Relaxed structures: Cs2PdS2

In Cs2PdS2, every S atom was replaced by Se or Te. Each began in the structure of Cs2PdS2, and the atoms and the lattice relaxed within its symmetry.

Cs2PdSe2 (Immm), relaxed in r2SCAN+D3(BJ)-ATM:
{"group": "Immm", "cell": {"a": 3.846, "b": 7.823, "c": 10.655}, "sites": [["Cs", "4i", 0, 0, 0.3068], ["Pd", "2b", 0, 0.5, 0.5], ["Se", "4g", 0, 0.2061, 0]]}

Cs2PdTe2 (Immm), relaxed in r2SCAN+D3(BJ)-ATM:
{"group": "Immm", "cell": {"a": 4.078, "b": 8.348, "c": 11.221}, "sites": [["Cs", "4i", 0, 0, 0.3039], ["Pd", "2b", 0, 0.5, 0.5], ["Te", "4g", 0, 0.2067, 0]]}

Cs2PdSe2 (Immm), held on the lattice of Cs2PdS2, relaxed in r2SCAN+D3(BJ)-ATM:
{"group": "Immm", "cell": {"a": 3.704, "b": 7.498, "c": 10.386}, "sites": [["Cs", "4i", 0, 0, 0.3025], ["Pd", "2b", 0, 0.5, 0.5], ["Se", "4g", 0, 0.2172, 0]]}
